Relaxed structures from a DFT study of Mn at the Σ27 (115)[1-10] symmetric tilt grain boundary in fcc Cu

They can include metastable forms and reference structures, such as a clean host or a free molecule. Learned potentials proposed many of the starting structures, and made any amorphous part.

A periodic cell (Cu215Mn, net moment 4.4 μB), relaxed in r2SCAN with the first 30 atoms held:
216
Lattice="7.5851 0 0 0 13.1378 0 0 0 24.9664" pbc="T T T"
Cu 0 7.559 0.283
Cu 2.528 7.559 0.283
Cu 5.057 7.559 0.283
Cu 1.264 2.945 0.716
Cu 3.793 2.945 0.716
Cu 6.321 2.945 0.716
Cu 1.264 5.498 1.005
Cu 3.793 5.498 1.005
Cu 6.321 5.498 1.005
Cu 0 10.713 0.956
Cu 2.528 10.713 0.956
Cu 5.057 10.713 0.956
Cu 1.264 12.79 1.396
Cu 3.793 12.79 1.396
Cu 6.321 12.79 1.396
Cu 1.264 6.221 23.57
Cu 3.793 6.221 23.57
Cu 6.321 6.221 23.57
Cu 0 4.144 24.01
Cu 2.528 4.144 24.01
Cu 5.057 4.144 24.01
Cu 1.264 12.067 23.961
Cu 3.793 12.067 23.961
Cu 6.321 12.067 23.961
Cu 1.264 9.514 24.25
Cu 3.793 9.514 24.25
Cu 6.321 9.514 24.25
Cu 0 0.99 24.683
Cu 2.528 0.99 24.683
Cu 5.057 0.99 24.683
Cu 1.262 8.717 2.037
Cu 3.79 8.716 2.037
Cu 6.318 8.716 2.037
Cu 0.003 1.589 2.287
Cu 2.531 1.589 2.286
Cu 5.06 1.589 2.286
Cu 2.526 4.087 2.632
Cu 5.055 4.087 2.633
Cu 7.583 4.087 2.632
Cu 2.522 6.68 3.007
Cu 5.051 6.681 3.007
Cu 7.579 6.679 3.007
Cu 1.263 10.969 3.086
Cu 3.791 10.968 3.081
Cu 6.32 10.969 3.086
Cu 1.266 0.126 3.816
Cu 3.794 0.126 3.813
Cu 6.323 0.126 3.816
Cu 1.261 2.538 4.232
Cu 3.79 2.539 4.23
Cu 6.319 2.538 4.232
Cu 2.524 9.143 4.18
Cu 5.049 9.144 4.179
Cu 7.579 9.141 4.178
Cu 1.257 4.977 4.599
Cu 3.785 4.979 4.597
Cu 6.313 4.977 4.599
Cu 1.252 7.338 5.242
Cu 3.779 7.339 5.244
Cu 6.307 7.338 5.242
Cu 2.528 11.617 5.155
Cu 5.05 11.617 5.154
Cu 7.582 11.617 5.158
Cu 2.526 0.897 5.809
Cu 5.049 0.896 5.808
Cu 7.58 0.895 5.814
Cu 2.521 3.287 6.231
Cu 5.044 3.287 6.231
Cu 7.575 3.285 6.233
Cu 1.255 9.858 6.253
Cu 3.782 9.863 6.263
Cu 6.309 9.858 6.253
Cu 2.513 5.672 6.664
Cu 5.04 5.672 6.664
Cu 7.569 5.671 6.663
Cu 1.264 12.361 7.231
Cu 3.785 12.363 7.244
Cu 6.305 12.36 7.23
Cu 2.51 8.089 7.33
Cu 5.039 8.089 7.33
Cu 7.567 8.084 7.326
Cu 1.261 1.6 7.866
Cu 3.781 1.584 7.876
Cu 6.301 1.6 7.866
Cu 1.246 4.033 8.234
Cu 3.775 4.022 8.238
Cu 6.303 4.032 8.235
Cu 2.51 10.571 8.345
Cu 5.045 10.571 8.346
Cu 7.57 10.55 8.333
Cu 1.242 6.438 8.663
Cu 3.77 6.437 8.663
Cu 6.297 6.438 8.663
Cu 1.244 8.716 9.416
Cu 3.772 8.725 9.416
Cu 6.299 8.716 9.416
Cu 2.542 13.01 9.502
Cu 5.018 13.01 9.504
Mn 7.573 13.017 9.517
Cu 2.508 2.474 9.842
Cu 5.044 2.474 9.842
Cu 7.569 2.511 9.848
Cu 2.503 4.968 10.182
Cu 5.032 4.968 10.182
Cu 7.56 4.985 10.186
Cu 1.257 10.927 10.512
Cu 6.295 10.928 10.511
Cu 3.775 10.954 10.5
Cu 1.247 6.89 11.099
Cu 3.772 6.886 11.095
Cu 6.297 6.891 11.099
Cu 1.258 1.129 11.524
Cu 3.778 1.103 11.495
Cu 6.297 1.127 11.523
Cu 2.511 8.946 11.567
Cu 5.03 8.947 11.566
Cu 7.563 8.946 11.565
Cu 1.239 3.647 11.771
Cu 3.767 3.629 11.761
Cu 6.296 3.646 11.77
Cu 2.507 12.188 12.203
Cu 5.043 12.187 12.204
Cu 7.568 12.185 12.213
Cu 2.512 5.573 12.785
Cu 5.035 5.572 12.785
Cu 7.566 5.578 12.787
Cu 1.24 10.209 13.193
Cu 3.768 10.217 13.189
Cu 6.297 10.21 13.193
Cu 2.506 2.484 13.473
Cu 5.031 2.483 13.472
Cu 7.561 2.481 13.471
Cu 1.25 7.636 13.509
Cu 3.778 7.634 13.51
Cu 6.305 7.636 13.509
Cu 1.244 0.39 13.896
Cu 3.773 0.391 13.885
Cu 6.301 0.39 13.896
Cu 1.246 4.461 14.562
Cu 3.775 4.463 14.566
Cu 6.303 4.461 14.562
Cu 2.502 11.575 14.763
Cu 5.03 11.575 14.764
Cu 7.559 11.572 14.768
Cu 2.514 9.077 15.115
Cu 5.04 9.078 15.115
Cu 7.569 9.076 15.116
Cu 2.516 6.494 15.513
Cu 5.045 6.495 15.514
Cu 7.573 6.494 15.512
Cu 1.242 2.192 15.595
Cu 3.771 2.191 15.596
Cu 6.299 2.192 15.595
Cu 1.236 13.028 16.307
Cu 3.764 13.029 16.304
Cu 6.293 13.028 16.307
Cu 2.513 4.014 16.69
Cu 5.042 4.014 16.69
Cu 7.57 4.015 16.689
Cu 1.247 10.622 16.718
Cu 3.774 10.623 16.717
Cu 6.302 10.622 16.718
Cu 1.255 8.191 17.091
Cu 3.783 8.191 17.091
Cu 6.311 8.191 17.091
Cu 2.508 1.524 17.665
Cu 5.037 1.524 17.664
Cu 7.565 1.524 17.664
Cu 1.257 5.829 17.728
Cu 3.786 5.829 17.728
Cu 6.314 5.829 17.728
Cu 2.509 12.251 18.303
Cu 5.037 12.25 18.303
Cu 7.566 12.25 18.304
Cu 1.253 3.289 18.745
Cu 3.782 3.289 18.745
Cu 6.31 3.289 18.745
Cu 2.519 9.869 18.726
Cu 5.046 9.869 18.726
Cu 7.575 9.868 18.725
Cu 2.526 7.485 19.155
Cu 5.055 7.485 19.155
Cu 7.583 7.485 19.155
Cu 1.249 0.768 19.742
Cu 3.778 0.768 19.741
Cu 6.306 0.768 19.742
Cu 2.526 5.066 19.801
Cu 5.055 5.066 19.801
Cu 7.583 5.066 19.801
Cu 1.254 11.547 20.367
Cu 3.782 11.548 20.367
Cu 6.311 11.547 20.367
Cu 1.262 9.114 20.73
Cu 3.79 9.114 20.731
Cu 6.319 9.114 20.73
Cu 2.522 2.573 20.804
Cu 5.05 2.572 20.804
Cu 7.579 2.572 20.804
Cu 1.271 6.703 21.149
Cu 3.799 6.703 21.149
Cu 6.327 6.703 21.149
Cu 1.264 4.408 21.878
Cu 3.792 4.408 21.877
Cu 6.32 4.408 21.878
Cu 2.521 0.108 21.968
Cu 5.049 0.108 21.968
Cu 7.578 0.108 21.969
Cu 2.525 10.657 22.333
Cu 5.053 10.656 22.333
Cu 7.582 10.656 22.333
Cu 0.005 8.161 22.678
Cu 2.533 8.161 22.678
Cu 5.061 8.161 22.678
Cu 1.262 2.151 22.936
Cu 3.79 2.151 22.936
Cu 6.318 2.151 22.936

A periodic cell (Cu215Mn, net moment 4.3 μB), relaxed in r2SCAN with the first 30 atoms held:
216
Lattice="7.5851 0 0 0 13.1378 0 0 0 24.9664" pbc="T T T"
Cu 0 7.559 0.283
Cu 2.528 7.559 0.283
Cu 5.057 7.559 0.283
Cu 1.264 2.945 0.716
Cu 3.793 2.945 0.716
Cu 6.321 2.945 0.716
Cu 1.264 5.498 1.005
Cu 3.793 5.498 1.005
Cu 6.321 5.498 1.005
Cu 0 10.713 0.956
Cu 2.528 10.713 0.956
Cu 5.057 10.713 0.956
Cu 1.264 12.79 1.396
Cu 3.793 12.79 1.396
Cu 6.321 12.79 1.396
Cu 1.264 6.221 23.57
Cu 3.793 6.221 23.57
Cu 6.321 6.221 23.57
Cu 0 4.144 24.01
Cu 2.528 4.144 24.01
Cu 5.057 4.144 24.01
Cu 1.264 12.067 23.961
Cu 3.793 12.067 23.961
Cu 6.321 12.067 23.961
Cu 1.264 9.514 24.25
Cu 3.793 9.514 24.25
Cu 6.321 9.514 24.25
Cu 0 0.99 24.683
Cu 2.528 0.99 24.683
Cu 5.057 0.99 24.683
Cu 1.262 8.721 2.028
Cu 3.79 8.72 2.028
Cu 6.318 8.72 2.028
Cu 0.003 1.594 2.286
Cu 2.531 1.593 2.286
Cu 5.06 1.594 2.286
Cu 2.526 4.093 2.634
Cu 5.055 4.093 2.634
Cu 7.583 4.093 2.634
Cu 2.522 6.683 3.003
Cu 5.051 6.683 3.003
Cu 7.579 6.683 3.003
Cu 1.263 10.975 3.085
Cu 3.791 10.974 3.084
Cu 6.321 10.974 3.084
Cu 1.266 0.135 3.812
Cu 3.794 0.134 3.811
Cu 6.323 0.135 3.811
Cu 1.262 2.551 4.232
Cu 3.789 2.55 4.231
Cu 6.319 2.55 4.231
Cu 2.522 9.142 4.16
Cu 5.051 9.14 4.16
Cu 7.579 9.142 4.161
Cu 1.257 4.987 4.604
Cu 3.784 4.987 4.603
Cu 6.314 4.987 4.603
Cu 5.053 11.629 5.148
Cu 1.252 7.345 5.238
Cu 3.779 7.345 5.237
Cu 6.309 7.346 5.237
Cu 2.525 11.632 5.153
Cu 7.582 11.631 5.153
Cu 2.522 0.919 5.8
Cu 5.052 0.918 5.796
Cu 7.582 0.919 5.801
Cu 2.517 3.306 6.239
Cu 5.047 3.307 6.234
Cu 7.576 3.306 6.239
Cu 1.254 9.859 6.223
Cu 3.783 9.86 6.224
Cu 6.31 9.86 6.224
Cu 2.512 5.691 6.674
Cu 5.041 5.694 6.669
Cu 7.57 5.691 6.674
Cu 1.256 12.391 7.216
Cu 3.788 12.39 7.211
Cu 6.31 12.39 7.21
Cu 2.511 8.103 7.321
Cu 5.039 8.102 7.32
Cu 7.568 8.103 7.321
Cu 1.251 1.621 7.866
Cu 3.782 1.625 7.851
Cu 6.305 1.625 7.851
Cu 1.246 4.061 8.249
Cu 3.78 4.064 8.242
Cu 6.298 4.063 8.242
Cu 2.514 10.587 8.285
Cu 5.042 10.587 8.287
Cu 7.57 10.587 8.285
Cu 1.241 6.472 8.678
Cu 3.771 6.468 8.677
Cu 6.296 6.468 8.676
Cu 1.244 8.775 9.398
Cu 3.771 8.769 9.394
Cu 6.302 8.768 9.394
Cu 2.529 13.052 9.401
Cu 5.043 13.051 9.418
Cu 7.556 13.05 9.401
Cu 2.525 2.511 9.826
Cu 5.039 2.49 9.833
Cu 7.552 2.51 9.825
Cu 2.506 5.01 10.205
Cu 5.032 4.999 10.208
Cu 7.558 5.01 10.205
Cu 3.775 11.041 10.415
Cu 6.304 11.041 10.416
Cu 1.247 11.064 10.416
Cu 1.245 6.961 11.101
Cu 3.774 6.96 11.099
Cu 6.301 6.96 11.099
Cu 3.799 1.018 11.444
Cu 6.281 1.018 11.446
Mn 1.247 1.027 11.469
Cu 2.506 9.057 11.52
Cu 5.035 9.053 11.518
Cu 7.564 9.057 11.521
Cu 1.24 3.64 11.762
Cu 3.764 3.599 11.755
Cu 6.3 3.6 11.755
Cu 5.038 12.089 12.234
Cu 2.522 12.068 12.255
Cu 7.555 12.068 12.255
Cu 5.04 5.566 12.746
Cu 2.515 5.58 12.756
Cu 7.564 5.581 12.756
Cu 1.24 10.145 13.262
Cu 3.775 10.14 13.262
Cu 6.292 10.142 13.261
Cu 5.033 2.429 13.44
Cu 2.503 2.44 13.455
Cu 7.563 2.438 13.453
Cu 1.251 7.622 13.511
Cu 3.782 7.618 13.512
Cu 6.304 7.619 13.512
Cu 1.246 0.337 13.918
Cu 3.769 0.351 13.868
Cu 6.306 0.351 13.87
Cu 1.247 4.434 14.519
Cu 3.779 4.434 14.52
Cu 6.301 4.433 14.52
Cu 2.505 11.538 14.799
Cu 7.558 11.539 14.799
Cu 5.031 11.55 14.788
Cu 2.513 9.03 15.155
Cu 5.041 9.033 15.159
Cu 7.568 9.03 15.154
Cu 2.517 6.457 15.512
Cu 5.045 6.46 15.515
Cu 7.573 6.457 15.511
Cu 1.242 2.167 15.582
Cu 3.773 2.169 15.573
Cu 6.295 2.169 15.573
Cu 1.237 13.006 16.327
Cu 3.765 13.015 16.304
Cu 6.294 13.015 16.305
Cu 2.515 4.001 16.656
Cu 5.042 4.002 16.659
Cu 7.569 4.001 16.656
Cu 1.246 10.594 16.739
Cu 3.777 10.6 16.737
Cu 6.302 10.6 16.738
Cu 1.254 8.158 17.114
Cu 3.782 8.162 17.116
Cu 6.312 8.162 17.116
Cu 2.511 1.516 17.655
Cu 5.037 1.516 17.654
Cu 7.563 1.516 17.655
Cu 1.258 5.798 17.735
Cu 3.786 5.801 17.735
Cu 6.314 5.801 17.735
Cu 2.513 12.237 18.309
Cu 5.038 12.24 18.305
Cu 7.564 12.237 18.309
Cu 1.253 3.286 18.725
Cu 3.782 3.286 18.727
Cu 6.31 3.286 18.727
Cu 2.519 9.851 18.739
Cu 5.047 9.854 18.74
Cu 7.576 9.851 18.739
Cu 2.526 7.464 19.167
Cu 5.055 7.466 19.167
Cu 7.584 7.464 19.167
Cu 1.25 0.762 19.734
Cu 3.778 0.763 19.735
Cu 6.306 0.763 19.735
Cu 2.527 5.049 19.81
Cu 7.583 5.05 19.81
Cu 5.055 5.051 19.811
Cu 1.255 11.54 20.369
Cu 3.784 11.541 20.371
Cu 6.311 11.542 20.37
Cu 1.262 9.104 20.739
Cu 3.791 9.105 20.739
Cu 6.319 9.105 20.739
Cu 2.522 2.569 20.794
Cu 5.05 2.57 20.794
Cu 7.579 2.569 20.794
Cu 1.27 6.692 21.157
Cu 3.798 6.693 21.156
Cu 6.327 6.693 21.156
Cu 1.264 4.398 21.882
Cu 3.792 4.399 21.883
Cu 6.321 4.398 21.882
Cu 2.521 0.104 21.964
Cu 5.049 0.105 21.964
Cu 7.578 0.104 21.964
Cu 2.525 10.654 22.335
Cu 5.054 10.654 22.336
Cu 7.582 10.654 22.335
Cu 0.004 8.157 22.682
Cu 2.533 8.157 22.682
Cu 5.061 8.157 22.681
Cu 1.262 2.144 22.931
Cu 3.79 2.145 22.931
Cu 6.318 2.145 22.931

A periodic cell (Cu215Mn, net moment 4.3 μB), relaxed in r2SCAN with the first 30 atoms held:
216
Lattice="7.5851 0 0 0 13.1378 0 0 0 24.9664" pbc="T T T"
Cu 0 7.559 0.283
Cu 2.528 7.559 0.283
Cu 5.057 7.559 0.283
Cu 1.264 2.945 0.716
Cu 3.793 2.945 0.716
Cu 6.321 2.945 0.716
Cu 1.264 5.498 1.005
Cu 3.793 5.498 1.005
Cu 6.321 5.498 1.005
Cu 0 10.713 0.956
Cu 2.528 10.713 0.956
Cu 5.057 10.713 0.956
Cu 1.264 12.79 1.396
Cu 3.793 12.79 1.396
Cu 6.321 12.79 1.396
Cu 1.264 6.221 23.57
Cu 3.793 6.221 23.57
Cu 6.321 6.221 23.57
Cu 0 4.144 24.01
Cu 2.528 4.144 24.01
Cu 5.057 4.144 24.01
Cu 1.264 12.067 23.961
Cu 3.793 12.067 23.961
Cu 6.321 12.067 23.961
Cu 1.264 9.514 24.25
Cu 3.793 9.514 24.25
Cu 6.321 9.514 24.25
Cu 0 0.99 24.683
Cu 2.528 0.99 24.683
Cu 5.057 0.99 24.683
Cu 1.262 8.72 2.03
Cu 3.789 8.72 2.028
Cu 6.32 8.719 2.028
Cu 0.003 1.589 2.287
Cu 2.531 1.589 2.287
Cu 5.06 1.59 2.287
Cu 2.526 4.088 2.632
Cu 5.055 4.088 2.632
Cu 7.583 4.088 2.632
Cu 2.522 6.68 3.002
Cu 5.051 6.68 3.002
Cu 7.579 6.679 3.003
Cu 1.263 10.972 3.089
Cu 3.791 10.972 3.089
Cu 6.32 10.972 3.089
Cu 1.266 0.127 3.817
Cu 3.794 0.129 3.817
Cu 6.324 0.129 3.816
Cu 1.262 2.539 4.232
Cu 3.789 2.541 4.232
Cu 6.319 2.541 4.232
Cu 2.522 9.136 4.164
Cu 5.051 9.134 4.156
Cu 7.579 9.136 4.164
Cu 1.257 4.976 4.599
Cu 3.785 4.98 4.598
Cu 6.314 4.98 4.598
Cu 1.252 7.335 5.235
Cu 3.781 7.338 5.239
Cu 6.306 7.338 5.238
Cu 2.524 11.625 5.168
Cu 5.053 11.627 5.163
Cu 7.583 11.625 5.168
Cu 2.522 0.901 5.812
Cu 5.052 0.906 5.809
Cu 7.582 0.901 5.813
Cu 2.518 3.288 6.234
Cu 5.046 3.296 6.231
Cu 7.575 3.288 6.234
Cu 1.254 9.846 6.228
Cu 3.788 9.847 6.222
Cu 6.305 9.846 6.222
Cu 2.514 5.674 6.664
Cu 5.041 5.68 6.668
Cu 7.567 5.674 6.664
Cu 3.787 12.378 7.242
Cu 6.309 12.379 7.241
Cu 2.512 8.085 7.32
Cu 5.039 8.094 7.332
Cu 7.566 8.085 7.32
Cu 1.256 12.372 7.259
Cu 1.251 1.601 7.872
Cu 3.784 1.609 7.865
Cu 6.304 1.609 7.864
Cu 1.246 4.029 8.239
Cu 3.774 4.039 8.239
Cu 6.303 4.039 8.239
Cu 2.527 10.552 8.287
Cu 5.042 10.568 8.309
Cu 7.557 10.553 8.287
Cu 1.241 6.431 8.659
Cu 3.769 6.45 8.669
Cu 6.3 6.45 8.67
Cu 1.243 8.713 9.4
Cu 3.768 8.743 9.416
Cu 6.303 8.744 9.416
Cu 5.044 13.041 9.474
Cu 2.537 13.063 9.456
Cu 7.551 13.063 9.454
Cu 2.512 2.487 9.841
Cu 5.039 2.483 9.839
Cu 7.566 2.487 9.842
Cu 2.503 4.978 10.189
Cu 5.032 4.977 10.185
Cu 7.56 4.978 10.189
Mn 1.248 11.009 10.471
Cu 3.794 11.001 10.466
Cu 6.288 11.002 10.466
Cu 1.244 6.901 11.092
Cu 3.778 6.903 11.095
Cu 6.295 6.903 11.096
Cu 1.248 1.055 11.463
Cu 3.779 1.089 11.487
Cu 6.304 1.088 11.488
Cu 5.035 8.981 11.549
Cu 2.511 8.955 11.564
Cu 7.559 8.957 11.563
Cu 1.239 3.615 11.755
Cu 3.768 3.624 11.757
Cu 6.296 3.624 11.757
Cu 5.04 12.173 12.226
Cu 2.537 12.182 12.254
Cu 7.543 12.18 12.256
Cu 2.51 5.568 12.77
Cu 5.038 5.565 12.772
Cu 7.567 5.568 12.77
Cu 1.241 10.206 13.205
Cu 3.769 10.198 13.206
Cu 6.297 10.198 13.206
Cu 2.505 2.471 13.46
Cu 5.033 2.479 13.462
Cu 7.561 2.471 13.46
Cu 1.25 7.63 13.508
Cu 3.781 7.627 13.509
Cu 6.305 7.627 13.509
Cu 1.246 0.392 13.893
Cu 3.784 0.398 13.904
Cu 6.294 0.398 13.904
Cu 1.247 4.456 14.55
Cu 3.775 4.459 14.552
Cu 6.304 4.459 14.552
Cu 2.505 11.573 14.777
Cu 5.032 11.572 14.771
Cu 7.559 11.572 14.777
Cu 2.513 9.069 15.122
Cu 5.042 9.069 15.121
Cu 7.57 9.068 15.122
Cu 2.517 6.488 15.512
Cu 5.045 6.487 15.516
Cu 7.574 6.489 15.513
Cu 1.242 2.193 15.59
Cu 3.77 2.196 15.594
Cu 6.299 2.196 15.594
Cu 1.237 13.031 16.309
Cu 3.765 13.03 16.31
Cu 6.294 13.03 16.31
Cu 2.513 4.018 16.682
Cu 5.042 4.019 16.683
Cu 7.571 4.018 16.682
Cu 1.247 10.62 16.722
Cu 3.776 10.62 16.722
Cu 6.303 10.619 16.722
Cu 1.255 8.188 17.095
Cu 3.783 8.188 17.096
Cu 6.311 8.187 17.096
Cu 2.508 1.527 17.664
Cu 5.037 1.526 17.663
Cu 7.566 1.527 17.664
Cu 1.258 5.828 17.731
Cu 3.786 5.827 17.732
Cu 6.315 5.827 17.732
Cu 5.038 12.25 18.305
Cu 2.51 12.251 18.305
Cu 7.567 12.251 18.305
Cu 1.254 3.293 18.74
Cu 3.782 3.292 18.741
Cu 6.31 3.292 18.74
Cu 2.519 9.868 18.728
Cu 5.047 9.867 18.729
Cu 7.575 9.868 18.728
Cu 2.527 7.484 19.158
Cu 5.055 7.483 19.158
Cu 7.584 7.484 19.158
Cu 1.25 0.769 19.741
Cu 3.778 0.769 19.74
Cu 6.306 0.769 19.74
Cu 2.527 5.065 19.804
Cu 5.055 5.065 19.804
Cu 7.584 5.065 19.804
Cu 1.254 11.548 20.368
Cu 3.783 11.548 20.368
Cu 6.311 11.548 20.368
Cu 1.262 9.114 20.733
Cu 3.79 9.114 20.733
Cu 6.319 9.114 20.733
Cu 2.522 2.574 20.801
Cu 5.05 2.574 20.801
Cu 7.579 2.574 20.801
Cu 1.27 6.702 21.151
Cu 3.799 6.702 21.151
Cu 6.328 6.703 21.151
Cu 1.264 4.407 21.879
Cu 3.792 4.407 21.879
Cu 6.321 4.407 21.879
Cu 2.521 0.108 21.967
Cu 5.05 0.109 21.969
Cu 7.578 0.108 21.967
Cu 2.525 10.657 22.334
Cu 5.054 10.656 22.334
Cu 7.582 10.657 22.334
Cu 0.004 8.16 22.679
Cu 2.533 8.16 22.679
Cu 5.061 8.161 22.679
Cu 1.262 2.149 22.934
Cu 3.79 2.15 22.935
Cu 6.319 2.15 22.934

A periodic cell (Cu215Mn, net moment 4.3 μB), relaxed in r2SCAN with the first 30 atoms held:
216
Lattice="7.5851 0 0 0 13.1378 0 0 0 24.9664" pbc="T T T"
Cu 0 7.559 0.283
Cu 2.528 7.559 0.283
Cu 5.057 7.559 0.283
Cu 1.264 2.945 0.716
Cu 3.793 2.945 0.716
Cu 6.321 2.945 0.716
Cu 1.264 5.498 1.005
Cu 3.793 5.498 1.005
Cu 6.321 5.498 1.005
Cu 0 10.713 0.956
Cu 2.528 10.713 0.956
Cu 5.057 10.713 0.956
Cu 1.264 12.79 1.396
Cu 3.793 12.79 1.396
Cu 6.321 12.79 1.396
Cu 1.264 6.221 23.57
Cu 3.793 6.221 23.57
Cu 6.321 6.221 23.57
Cu 0 4.144 24.01
Cu 2.528 4.144 24.01
Cu 5.057 4.144 24.01
Cu 1.264 12.067 23.961
Cu 3.793 12.067 23.961
Cu 6.321 12.067 23.961
Cu 1.264 9.514 24.25
Cu 3.793 9.514 24.25
Cu 6.321 9.514 24.25
Cu 0 0.99 24.683
Cu 2.528 0.99 24.683
Cu 5.057 0.99 24.683
Cu 1.262 8.72 2.032
Cu 3.79 8.72 2.032
Cu 6.319 8.72 2.032
Cu 0.003 1.592 2.287
Cu 2.531 1.592 2.286
Cu 5.06 1.592 2.286
Cu 2.526 4.091 2.633
Cu 5.055 4.091 2.633
Cu 7.583 4.091 2.634
Cu 2.522 6.682 3.003
Cu 5.051 6.682 3.003
Cu 7.579 6.682 3.003
Cu 1.262 10.975 3.087
Cu 3.792 10.973 3.088
Cu 6.32 10.975 3.087
Cu 1.266 0.133 3.815
Cu 3.794 0.13 3.808
Cu 6.322 0.133 3.814
Cu 1.261 2.547 4.234
Cu 3.79 2.546 4.23
Cu 6.319 2.547 4.234
Cu 2.521 9.146 4.168
Cu 5.052 9.146 4.169
Cu 7.579 9.144 4.169
Cu 1.256 4.984 4.603
Cu 3.785 4.984 4.599
Cu 6.314 4.984 4.603
Cu 1.251 7.343 5.237
Cu 3.78 7.346 5.232
Cu 6.308 7.343 5.236
Cu 2.525 11.632 5.162
Cu 5.052 11.631 5.162
Cu 7.582 11.63 5.16
Cu 2.529 0.911 5.8
Cu 5.046 0.91 5.799
Cu 7.58 0.911 5.806
Cu 2.521 3.302 6.234
Cu 5.044 3.301 6.234
Cu 7.575 3.299 6.243
Cu 1.254 9.863 6.236
Cu 3.782 9.862 6.236
Cu 6.31 9.862 6.236
Cu 2.517 5.69 6.665
Cu 5.037 5.689 6.665
Cu 7.569 5.687 6.669
Cu 1.256 12.387 7.235
Cu 3.784 12.392 7.242
Cu 6.312 12.386 7.234
Cu 2.511 8.098 7.319
Cu 5.038 8.097 7.319
Cu 7.567 8.098 7.319
Cu 1.268 1.613 7.853
Cu 3.78 1.616 7.87
Cu 6.291 1.611 7.853
Cu 3.775 4.049 8.249
Cu 1.257 4.064 8.239
Cu 6.292 4.062 8.239
Cu 2.513 10.585 8.303
Cu 5.043 10.584 8.303
Cu 7.57 10.579 8.302
Cu 1.243 6.464 8.673
Cu 3.77 6.456 8.673
Cu 6.296 6.463 8.673
Cu 1.244 8.757 9.396
Cu 3.772 8.757 9.395
Cu 6.301 8.757 9.396
Cu 7.571 13.019 9.458
Cu 2.51 13.056 9.468
Cu 5.047 13.056 9.468
Cu 2.529 2.495 9.862
Cu 5.021 2.494 9.863
Mn 7.568 2.491 9.869
Cu 2.502 4.995 10.21
Cu 5.034 4.995 10.21
Cu 7.561 5.025 10.217
Cu 1.249 11.013 10.441
Cu 3.775 11.024 10.431
Cu 6.302 11.012 10.441
Cu 3.774 6.946 11.092
Cu 1.252 6.954 11.099
Cu 6.296 6.954 11.098
Cu 1.268 1.047 11.507
Cu 6.284 1.045 11.506
Cu 3.776 1.057 11.488
Cu 2.51 9.036 11.527
Cu 5.032 9.036 11.527
Cu 7.564 9.029 11.529
Cu 3.767 3.639 11.792
Cu 1.25 3.658 11.811
Cu 6.286 3.656 11.81
Cu 2.515 12.124 12.222
Cu 5.034 12.123 12.222
Cu 7.568 12.135 12.217
Cu 2.515 5.613 12.78
Cu 5.035 5.612 12.78
Cu 7.567 5.613 12.778
Cu 1.24 10.191 13.226
Cu 3.769 10.184 13.234
Cu 6.298 10.191 13.227
Cu 2.506 2.412 13.447
Cu 5.032 2.412 13.447
Cu 7.561 2.408 13.436
Cu 1.25 7.658 13.501
Cu 3.778 7.661 13.499
Cu 6.306 7.658 13.501
Cu 1.246 0.337 13.898
Cu 3.773 0.339 13.889
Cu 6.301 0.338 13.898
Cu 1.247 4.419 14.512
Cu 3.776 4.415 14.51
Cu 6.304 4.419 14.512
Cu 2.503 11.546 14.795
Cu 5.032 11.547 14.795
Cu 7.56 11.547 14.794
Cu 2.512 9.052 15.142
Cu 5.042 9.052 15.142
Cu 7.569 9.053 15.139
Cu 2.518 6.461 15.491
Cu 5.044 6.461 15.491
Cu 7.574 6.462 15.491
Cu 1.24 2.167 15.577
Cu 3.771 2.165 15.579
Cu 6.3 2.167 15.577
Cu 1.237 13.013 16.318
Cu 3.766 13.012 16.316
Cu 6.295 13.013 16.318
Cu 2.514 4.003 16.653
Cu 5.042 4.003 16.653
Cu 7.571 4.004 16.653
Cu 1.246 10.601 16.739
Cu 3.775 10.601 16.738
Cu 6.304 10.601 16.738
Cu 1.254 8.163 17.099
Cu 3.783 8.164 17.099
Cu 6.312 8.163 17.099
Cu 2.509 1.518 17.657
Cu 5.037 1.518 17.658
Cu 7.565 1.518 17.659
Cu 1.258 5.805 17.723
Cu 3.786 5.805 17.723
Cu 6.315 5.805 17.723
Cu 2.51 12.239 18.311
Cu 5.039 12.239 18.311
Cu 7.567 12.24 18.313
Cu 1.254 3.29 18.723
Cu 3.782 3.29 18.724
Cu 6.31 3.291 18.723
Cu 2.519 9.853 18.736
Cu 5.047 9.853 18.737
Cu 7.576 9.853 18.737
Cu 2.526 7.467 19.157
Cu 5.055 7.467 19.157
Cu 7.583 7.467 19.158
Cu 1.25 0.764 19.738
Cu 3.778 0.764 19.737
Cu 6.306 0.764 19.738
Cu 2.527 5.055 19.804
Cu 5.055 5.055 19.804
Cu 7.584 5.055 19.804
Cu 1.255 11.542 20.372
Cu 3.783 11.542 20.372
Cu 6.311 11.542 20.372
Cu 1.262 9.105 20.736
Cu 3.791 9.105 20.736
Cu 6.319 9.105 20.736
Cu 2.522 2.573 20.792
Cu 5.05 2.573 20.792
Cu 7.579 2.573 20.791
Cu 1.27 6.696 21.152
Cu 3.799 6.696 21.152
Cu 6.327 6.696 21.152
Cu 1.264 4.402 21.88
Cu 3.792 4.402 21.88
Cu 6.321 4.402 21.88
Cu 2.521 0.106 21.966
Cu 5.049 0.106 21.966
Cu 7.578 0.106 21.965
Cu 2.526 10.653 22.336
Cu 5.054 10.653 22.336
Cu 7.582 10.653 22.336
Cu 0.004 8.158 22.681
Cu 2.533 8.157 22.681
Cu 5.061 8.157 22.681
Cu 1.262 2.147 22.93
Cu 3.79 2.146 22.93
Cu 6.319 2.147 22.93
